Relaxed surfaces of Sc2MoO6 (P42/mnm)

Miller indices refer to the conventional cell with roughly a = 4.8 Å, c = 9.4 Å. A slab's termination, or an adsorbate's site, needn't be the most stable one. Unless it was free, the lattice is the bulk crystal's, which may come from another functional.

A (110) slab (6 Mo, 36 O and 12 Sc atoms), relaxed in r2SCAN:
54
Lattice="6.7206 0 0 0 9.3085 0 0 0 25.4846" pbc="T T F"
O 0 0 7.404
O 3.36 3.194 8.109
O 3.36 6.115 8.109
Mo 0 0 9.089
Mo 3.36 4.654 9.104
O 1.364 4.654 9.197
O 5.357 4.654 9.197
O 1.307 1.444 9.277
O 5.413 1.444 9.277
O 1.307 7.865 9.277
O 5.413 7.865 9.277
Sc 0 3.087 9.502
Sc 0 6.222 9.502
Sc 3.36 1.692 9.602
Sc 3.36 7.617 9.602
O 3.36 3.291 10.669
O 3.36 6.017 10.669
O 3.36 0 10.783
O 0 0 11.339
O 0 3.233 11.461
O 0 6.076 11.461
Mo 3.36 0 12.742
Sc 0 1.432 12.742
O 2.11 1.429 12.742
O 4.611 1.429 12.742
Sc 3.36 3.121 12.742
Mo 0 4.654 12.742
O 1.902 4.654 12.742
O 4.818 4.654 12.742
Sc 3.36 6.187 12.742
Sc 0 7.877 12.742
O 2.11 7.88 12.742
O 4.611 7.88 12.742
O 0 3.233 14.024
O 0 6.076 14.024
O 0 0 14.146
O 3.36 0 14.701
O 3.36 3.291 14.816
O 3.36 6.017 14.816
Sc 3.36 1.692 15.882
Sc 3.36 7.617 15.882
Sc 0 3.087 15.982
Sc 0 6.222 15.982
O 1.307 1.444 16.208
O 5.413 1.444 16.208
O 1.307 7.865 16.208
O 5.413 7.865 16.208
O 1.364 4.654 16.287
O 5.357 4.654 16.287
Mo 0 0 16.395
Mo 3.36 4.654 16.381
O 3.36 3.194 17.375
O 3.36 6.115 17.375
O 0 0 18.08

A (110) slab with H added as an adsorbate (1 H, 6 Mo, 36 O and 12 Sc atoms, net moment 1 μB), relaxed in r2SCAN with the first 36 atoms held:
55
Lattice="6.7206 0 0 0 9.3085 0 0 0 25.4846" pbc="T T F"
O 0 0 6.154
O 3.36 3.194 6.859
O 3.36 6.115 6.859
Mo 0 0 7.839
O 1.364 4.654 7.947
Mo 3.36 4.654 7.854
O 5.357 4.654 7.947
O 1.307 1.444 8.027
O 5.413 1.444 8.027
O 1.307 7.865 8.027
O 5.413 7.865 8.027
Sc 0 3.087 8.252
Sc 0 6.222 8.252
Sc 3.36 1.692 8.352
Sc 3.36 7.617 8.352
O 3.36 3.291 9.419
O 3.36 6.017 9.419
O 3.36 0 9.533
O 0 0 10.089
O 0 3.233 10.211
O 0 6.076 10.211
Mo 3.36 0 11.492
Sc 0 1.432 11.492
O 2.11 1.429 11.492
O 4.611 1.429 11.492
Sc 3.36 3.121 11.492
Mo 0 4.654 11.492
O 1.902 4.654 11.492
O 4.818 4.654 11.492
Sc 3.36 6.187 11.492
Sc 0 7.877 11.492
O 2.11 7.88 11.492
O 4.611 7.88 11.492
O 0 3.233 12.774
O 0 6.076 12.774
O 0 0 12.896
O 3.362 0 13.441
O 3.408 3.336 13.579
O 3.408 5.973 13.579
Sc 3.383 1.693 14.64
Sc 3.383 7.615 14.64
Sc 6.703 2.951 14.716
Sc 6.702 6.357 14.716
O 1.361 1.529 14.98
O 5.374 1.49 15.003
O 1.287 4.654 15.026
O 1.361 7.78 14.98
O 5.374 7.818 15.003
Mo 3.105 4.654 15.092
Mo 0.026 0 15.201
O 5.457 4.654 15.364
O 3.341 3.239 16.124
O 3.341 6.069 16.125
H 5.361 4.654 16.325
O 0.05 0 16.877

A (110) slab with H added as an adsorbate (1 H, 6 Mo, 36 O and 12 Sc atoms, net moment 1 μB), relaxed in r2SCAN with the first 36 atoms held:
55
Lattice="6.7206 0 0 0 9.3085 0 0 0 25.4846" pbc="T T F"
O 0 0 6.154
O 3.36 3.194 6.859
O 3.36 6.115 6.859
Mo 0 0 7.839
O 1.364 4.654 7.947
Mo 3.36 4.654 7.854
O 5.357 4.654 7.947
O 1.307 1.444 8.027
O 5.413 1.444 8.027
O 1.307 7.865 8.027
O 5.413 7.865 8.027
Sc 0 3.087 8.252
Sc 0 6.222 8.252
Sc 3.36 1.692 8.352
Sc 3.36 7.617 8.352
O 3.36 3.291 9.419
O 3.36 6.017 9.419
O 3.36 0 9.533
O 0 0 10.089
O 0 3.233 10.211
O 0 6.076 10.211
Mo 3.36 0 11.492
Sc 0 1.432 11.492
O 2.11 1.429 11.492
O 4.611 1.429 11.492
Sc 3.36 3.121 11.492
Mo 0 4.654 11.492
O 1.902 4.654 11.492
O 4.818 4.654 11.492
Sc 3.36 6.187 11.492
Sc 0 7.877 11.492
O 2.11 7.88 11.492
O 4.611 7.88 11.492
O 0 3.233 12.774
O 0 6.076 12.774
O 0 0 12.896
O 3.362 9.306 13.446
O 3.354 3.3 13.564
O 3.384 6.018 13.567
Sc 3.352 1.7 14.632
Sc 3.384 7.613 14.64
Sc 0.015 3.092 14.746
Sc 6.69 6.212 14.74
O 5.428 1.422 14.902
O 1.295 7.877 14.903
Mo 0.021 0.004 14.972
O 1.329 1.49 14.97
O 1.367 4.661 15.043
O 5.399 7.827 15.033
Mo 3.353 4.656 15.132
O 5.361 4.652 15.052
O 3.384 3.193 16.126
O 3.341 6.117 16.132
O 0.06 0.063 16.899
H 6.124 8.823 17.345

A (110) slab (6 Mo, 36 O and 12 Sc atoms), relaxed in HSE06+D4 with the first 36 atoms held:
54
Lattice="6.7206 0 0 0 9.3085 0 0 0 25.4846" pbc="T T F"
O 0 0 6.154
O 3.36 3.194 6.859
O 3.36 6.115 6.859
Mo 0 0 7.839
O 1.364 4.654 7.947
Mo 3.36 4.654 7.854
O 5.357 4.654 7.947
O 1.307 1.444 8.027
O 5.413 1.444 8.027
O 1.307 7.865 8.027
O 5.413 7.865 8.027
Sc 0 3.087 8.252
Sc 0 6.222 8.252
Sc 3.36 1.692 8.352
Sc 3.36 7.617 8.352
O 3.36 3.291 9.419
O 3.36 6.017 9.419
O 3.36 0 9.533
O 0 0 10.089
O 0 3.233 10.211
O 0 6.076 10.211
Mo 3.36 0 11.492
Sc 0 1.432 11.492
O 2.11 1.429 11.492
O 4.611 1.429 11.492
Sc 3.36 3.121 11.492
Mo 0 4.654 11.492
O 1.902 4.654 11.492
O 4.818 4.654 11.492
Sc 3.36 6.187 11.492
Sc 0 7.877 11.492
O 2.11 7.88 11.492
O 4.611 7.88 11.492
O 0 3.233 12.774
O 0 6.076 12.774
O 0 0 12.896
O 3.36 0 13.425
O 3.36 3.296 13.548
O 3.36 6.012 13.548
Sc 3.36 1.697 14.599
Sc 3.36 7.611 14.599
Sc 0 3.089 14.721
Sc 0 6.219 14.721
O 1.304 1.441 14.916
O 5.417 1.441 14.916
O 1.304 7.868 14.916
O 5.417 7.868 14.916
O 1.37 4.654 15.01
O 5.351 4.654 15.01
Mo 0 0 15.085
Mo 3.36 4.654 15.094
O 3.36 3.207 16.079
O 3.36 6.102 16.079
O 0 0 16.756

A (110) slab with H added as an adsorbate (1 H, 6 Mo, 36 O and 12 Sc atoms, net moment 1 μB), relaxed in HSE06+D4 with the first 36 atoms held:
55
Lattice="6.7206 0 0 0 9.3085 0 0 0 25.4846" pbc="T T F"
O 0 0 6.154
O 3.36 3.194 6.859
O 3.36 6.115 6.859
Mo 0 0 7.839
O 1.364 4.654 7.947
Mo 3.36 4.654 7.854
O 5.357 4.654 7.947
O 1.307 1.444 8.027
O 5.413 1.444 8.027
O 1.307 7.865 8.027
O 5.413 7.865 8.027
Sc 0 3.087 8.252
Sc 0 6.222 8.252
Sc 3.36 1.692 8.352
Sc 3.36 7.617 8.352
O 3.36 3.291 9.419
O 3.36 6.017 9.419
O 3.36 0 9.533
O 0 0 10.089
O 0 3.233 10.211
O 0 6.076 10.211
Mo 3.36 0 11.492
Sc 0 1.432 11.492
O 2.11 1.429 11.492
O 4.611 1.429 11.492
Sc 3.36 3.121 11.492
Mo 0 4.654 11.492
O 1.902 4.654 11.492
O 4.818 4.654 11.492
Sc 3.36 6.187 11.492
Sc 0 7.877 11.492
O 2.11 7.88 11.492
O 4.611 7.88 11.492
O 0 3.233 12.774
O 0 6.076 12.774
O 0 0 12.896
O 3.364 0 13.411
O 3.408 3.341 13.557
O 3.407 5.968 13.557
Sc 3.388 1.699 14.606
Sc 3.388 7.609 14.605
Sc 6.709 2.95 14.706
Sc 6.709 6.358 14.706
O 1.366 1.532 14.929
O 5.378 1.498 14.95
O 1.366 7.776 14.929
O 5.378 7.811 14.95
O 1.302 4.654 14.984
Mo 3.102 4.654 15.049
Mo 0.028 0 15.119
O 5.474 4.654 15.346
O 3.345 3.253 16.073
O 3.345 6.055 16.073
H 5.349 4.654 16.3
O 0.053 0 16.782
